Relaxed structures from a DFT study of the gas-phase protolysis TaF5 + (CH3)3CNH2 → Ta((CH3)3CNH)F4 + HF

They can include metastable forms and fragments. Learned potentials proposed many of the starting structures.

A free molecule (4 C, 4 F, 10 H, 1 N and 1 Ta atoms, singlet), relaxed in ωB97X-D3(BJ):
20
pbc="F F F"
Ta 1.687 1.454 -1.12
C -0.111 -0.017 1.712
H -0.487 -0.782 2.409
H 0.982 0.034 1.819
H -0.538 0.956 2.001
C -0.508 -0.369 0.273
C 0.101 -1.712 -0.147
H -0.175 -1.951 -1.186
H 1.198 -1.689 -0.072
H -0.269 -2.519 0.505
C -2.035 -0.427 0.152
H -2.489 0.535 0.441
H -2.338 -0.667 -0.88
H -2.441 -1.206 0.814
N -0.034 0.7 -0.647
H -0.797 1.143 -1.146
F 0.809 2.654 -2.288
F 2.272 2.905 -0.083
F 2.614 0.281 0.031
F 2.559 0.678 -2.59

The reactants' complex (4 C, 5 F, 11 H, 1 N and 1 Ta atoms, singlet), relaxed in ωB97X-D3(BJ):
22
pbc="F F F"
Ta -0.614 1.797 -1.708
F -0.103 0.87 -3.283
F -1.183 3.336 -2.589
F -2.245 0.841 -1.703
F 1.196 2.271 -1.429
F -1 2.393 0.043
C -1.21 -0.608 1.146
H -1.868 -1.278 0.569
H -1.641 0.402 1.124
H -1.198 -0.958 2.189
C 0.212 -0.621 0.585
C 0.796 -2.037 0.647
H 1.812 -2.067 0.221
H 0.858 -2.38 1.691
H 0.165 -2.752 0.094
C 1.121 0.361 1.325
H 2.127 0.382 0.877
H 1.224 0.048 2.375
H 0.712 1.38 1.305
N 0.152 -0.207 -0.859
H -0.403 -0.895 -1.367
H 1.09 -0.276 -1.253
